Relaxed surfaces of W2SeS3 (Cmce)

Miller indices refer to the conventional cell with roughly a = 6.4 Å, b = 11.1 Å, c = 13.3 Å. A slab's termination, or an adsorbate's site, needn't be the most stable one. Unless it was free, the lattice is the bulk crystal's, which may come from another functional.

A (001) slab (12 S, 4 Se and 8 W atoms), relaxed in r2SCAN:
24
Lattice="6.423 0 0 -3.2115 5.5642 0 0 0 24.8291" pbc="T T F"
Se 0 1.864 7.37
S -1.604 4.643 7.538
S 1.604 4.643 7.538
S 3.212 1.861 7.569
W 1.606 0.92 9.09
W 4.817 0.92 9.09
W 0 3.73 9.088
W 3.212 3.73 9.091
S 0 1.861 10.611
S -1.608 4.643 10.641
S 1.608 4.643 10.641
Se 3.212 1.864 10.81
Se 0 3.7 14.02
S 1.604 0.921 14.188
S 4.82 0.921 14.188
S 3.212 3.703 14.219
W 0 1.834 15.738
W 3.212 1.834 15.741
W -1.606 4.644 15.739
W 1.606 4.644 15.739
S 1.608 0.921 17.291
S 4.815 0.921 17.291
S 0 3.703 17.26
Se 3.212 3.7 17.459
